Relaxed crystal structures

CaMo6Se8 (R-3), relaxed in r2SCAN:
{"group": "R-3", "cell": {"a": 9.608, "c": 11.897}, "sites": [["Ca", "3a", 0, 0, 0], ["Mo", "18f", 0.0157, 0.1669, 0.4069], ["Se", "6c", 0, 0, 0.239], ["Se", "18f", 0.0017, 0.3736, 0.251]]}

SrMo6Se8 (R-3), relaxed in r2SCAN:
{"group": "R-3", "cell": {"a": 9.653, "c": 12.143}, "sites": [["Sr", "3a", 0, 0, 0], ["Mo", "18f", 0.0132, 0.165, 0.4091], ["Se", "6c", 0, 0, 0.2451], ["Se", "18f", 0.0057, 0.3715, 0.2504]]}

BaMo6Se8 (R-3), relaxed in r2SCAN:
{"group": "R-3", "cell": {"a": 9.724, "c": 12.381}, "sites": [["Ba", "3a", 0, 0, 0], ["Mo", "18f", 0.0101, 0.1625, 0.4112], ["Se", "6c", 0, 0, 0.2508], ["Se", "18f", 0.0113, 0.3695, 0.2499]]}
